Relaxed structures: Im-3m Mo(111) on Pnma Sb2Se3(100)

5 cells of Mo(111) on 2 of Sb2Se3(100), with [1-21] along [010]; the film is strained by +4.5% and +3.5% in the plane and −2.7% along its normal. The learned potential PET-MAD placed the film on the substrate, for up to three pairs of terminations. DFT then relaxed up to 6 Å on each side of the interface, with the rest of the substrate held and the rest of the film rigid, and the same atoms of each slab alone.

The interface (Mo65Sb32Se48), relaxed in r2SCAN+rVV10:
145
Lattice="-7.983 0 0 -3.9915 -11.6356 0 0 0 50.4" pbc="T T F"
Se -10.981 -9.415 7.564
Se -6.989 -9.415 7.564
Sb -8.989 -11.11 8.437
Sb -4.997 -11.11 8.437
Se -8.986 -6.355 8.382
Se -4.995 -6.355 8.382
Sb -6.991 -7.593 9.626
Sb -3 -7.593 9.626
Se -6.986 -1.552 9.56
Se -2.994 -1.552 9.56
Sb -8.986 -3.757 10.543
Sb -4.995 -3.757 10.543
Se -8.983 -10.143 10.815
Se -4.991 -10.143 10.815
Se -6.989 -5.22 11.646
Se -2.998 -5.22 11.646
Sb -6.99 -0.424 11.889
Sb -2.999 -0.424 11.889
Se -4.989 -2.251 12.714
Se -0.998 -2.251 12.714
Se -6.985 -8.068 13.668
Se -2.994 -8.068 13.668
Sb -8.981 -6.258 14.448
Sb -4.989 -6.258 14.448
Se -8.981 -11.002 14.66
Se -4.989 -11.002 14.66
Se -6.985 -4.331 15.549
Se -2.994 -4.331 15.549
Sb -10.977 -9.64 15.83
Sb -6.985 -9.64 15.83
Sb -4.989 -1.996 16.549
Sb -0.998 -1.996 16.549
Se -8.981 -7.304 16.83
Se -4.989 -7.304 16.83
Se -6.985 -0.633 17.719
Se -2.994 -0.633 17.719
Sb -6.985 -5.378 17.931
Sb -2.994 -5.378 17.931
Se -8.981 -3.567 18.71
Se -4.989 -3.567 18.71
Se -10.977 -9.385 19.665
Se -6.985 -9.385 19.665
Sb -8.981 -11.196 20.444
Sb -4.989 -11.196 20.444
Se -8.981 -6.451 20.656
Se -4.989 -6.451 20.656
Se -6.985 -1.487 21.546
Se -2.994 -1.487 21.546
Sb -6.985 -7.814 21.826
Sb -2.994 -7.814 21.826
Sb -8.981 -3.822 22.546
Sb -4.989 -3.822 22.546
Se -8.981 -10.149 22.826
Se -4.989 -10.149 22.826
Se -6.985 -5.184 23.716
Se -2.994 -5.184 23.716
Sb -6.985 -0.44 23.928
Sb -2.994 -0.44 23.928
Se -4.989 -2.251 24.707
Se -0.998 -2.251 24.707
Se -6.961 -8.342 25.659
Se -3.179 -7.936 25.694
Sb -5.16 -6.297 26.502
Sb -9.46 -5.951 26.556
Se -9.236 -10.967 26.74
Se -4.964 -11.157 26.931
Se -3.226 -4.557 27.702
Se -6.889 -2.937 27.655
Sb -11.123 -9.347 28.008
Sb -7.152 -9.25 28.038
Se -9.077 -7.415 28.736
Sb -5.468 -1.062 28.693
Se -5.2 -7.44 28.828
Sb -8.366 -1.186 28.843
Se -8.912 -4.81 31.185
Sb -3.35 -9.664 31.545
Sb -7.357 -7.702 31.564
Se -4.021 -5.637 31.703
Se -6.459 -2.67 31.68
Se -2.74 -0.504 31.674
Mo -6.402 -5.111 32.532
Mo -10.092 -7.193 32.551
Mo -2.044 -2.796 32.649
Mo -6.074 -9.807 32.672
Mo -6.102 -0.333 32.694
Mo -4.87 -7.455 33.344
Mo -8.836 -9.62 33.36
Mo -4.586 -2.74 33.421
Mo -0.679 -0.407 33.387
Mo -8.816 -5.048 33.624
Mo -3.485 -5.021 34.242
Mo -7.453 -2.715 34.237
Mo -3.499 -0.37 34.232
Mo -3.465 -9.657 34.341
Mo -7.462 -7.373 34.351
Mo -6.122 -9.712 35.143
Mo -10.143 -7.361 35.097
Mo -6.123 -5.044 35.081
Mo -2.069 -2.709 35.137
Mo -6.087 -0.377 35.127
Mo -8.784 -9.688 35.98
Mo -4.791 -7.354 35.98
Mo -4.769 -2.711 35.981
Mo -0.794 -0.385 35.992
Mo -8.777 -5.04 36.135
Mo -3.446 -9.689 36.902
Mo -7.44 -7.374 36.901
Mo -3.464 -5.04 36.888
Mo -7.418 -2.696 36.874
Mo -3.442 -0.384 36.879
Mo -6.103 -9.686 37.75
Mo -10.095 -7.359 37.75
Mo -6.103 -5.032 37.75
Mo -2.112 -2.705 37.75
Mo -6.103 -0.378 37.75
Mo -8.761 -9.687 38.698
Mo -4.77 -7.36 38.698
Mo -8.761 -5.033 38.698
Mo -4.77 -2.705 38.698
Mo -0.778 -0.378 38.698
Mo -3.436 -9.688 39.569
Mo -7.428 -7.361 39.569
Mo -3.436 -5.034 39.569
Mo -7.428 -2.707 39.569
Mo -3.436 -0.38 39.569
Mo -6.098 -9.689 40.463
Mo -10.09 -7.362 40.463
Mo -6.098 -5.035 40.463
Mo -2.107 -2.707 40.463
Mo -6.098 -0.38 40.463
Mo -8.758 -9.69 41.368
Mo -4.766 -7.362 41.368
Mo -8.758 -5.035 41.368
Mo -4.766 -2.708 41.368
Mo -0.775 -0.381 41.368
Mo -3.432 -9.693 42.078
Mo -7.423 -7.366 42.078
Mo -3.432 -5.039 42.078
Mo -7.423 -2.711 42.078
Mo -3.432 -0.384 42.078
Mo -6.083 -9.699 42.834
Mo -10.075 -7.372 42.834
Mo -6.083 -5.045 42.834
Mo -2.092 -2.717 42.834
Mo -6.083 -0.39 42.834

The strained slab of Im-3m Mo(111) alone (Mo65), relaxed in r2SCAN+rVV10:
65
Lattice="-7.983 0 0 -3.9915 -11.6356 0 0 0 24" pbc="T T F"
Mo -6.145 -9.729 6.982
Mo -10.136 -7.401 6.982
Mo -6.145 -5.074 6.982
Mo -2.153 -2.747 6.982
Mo -6.145 -0.42 6.982
Mo -8.789 -9.721 7.695
Mo -4.798 -7.394 7.695
Mo -8.789 -5.067 7.695
Mo -4.798 -2.74 7.695
Mo -0.806 -0.413 7.695
Mo -3.459 -9.72 8.38
Mo -7.45 -7.394 8.38
Mo -3.458 -5.066 8.379
Mo -7.451 -2.74 8.38
Mo -3.458 -0.413 8.38
Mo -6.132 -9.717 9.358
Mo -10.124 -7.39 9.358
Mo -6.132 -5.063 9.358
Mo -2.141 -2.736 9.358
Mo -6.132 -0.409 9.357
Mo -8.79 -9.719 10.222
Mo -4.799 -7.392 10.222
Mo -8.79 -5.065 10.222
Mo -4.799 -2.738 10.222
Mo -0.807 -0.41 10.222
Mo -3.461 -9.713 11.087
Mo -7.452 -7.386 11.087
Mo -3.461 -5.059 11.087
Mo -7.452 -2.731 11.087
Mo -3.461 -0.404 11.087
Mo -6.113 -9.705 11.981
Mo -10.104 -7.378 11.981
Mo -6.113 -5.051 11.981
Mo -2.121 -2.724 11.981
Mo -6.113 -0.397 11.981
Mo -8.771 -9.706 12.929
Mo -4.779 -7.379 12.929
Mo -8.771 -5.052 12.929
Mo -4.779 -2.725 12.929
Mo -0.788 -0.398 12.929
Mo -3.446 -9.707 13.8
Mo -7.437 -7.38 13.8
Mo -3.446 -5.053 13.8
Mo -7.437 -2.726 13.8
Mo -3.446 -0.399 13.8
Mo -6.108 -9.708 14.693
Mo -10.099 -7.381 14.693
Mo -6.108 -5.054 14.693
Mo -2.116 -2.727 14.693
Mo -6.108 -0.399 14.693
Mo -8.768 -9.709 15.598
Mo -4.776 -7.381 15.598
Mo -8.768 -5.054 15.598
Mo -4.776 -2.727 15.598
Mo -0.785 -0.4 15.598
Mo -3.442 -9.712 16.309
Mo -7.433 -7.385 16.309
Mo -3.442 -5.058 16.309
Mo -7.433 -2.731 16.309
Mo -3.442 -0.403 16.309
Mo -6.093 -9.718 17.064
Mo -10.085 -7.391 17.064
Mo -6.093 -5.064 17.064
Mo -2.102 -2.737 17.064
Mo -6.093 -0.409 17.064
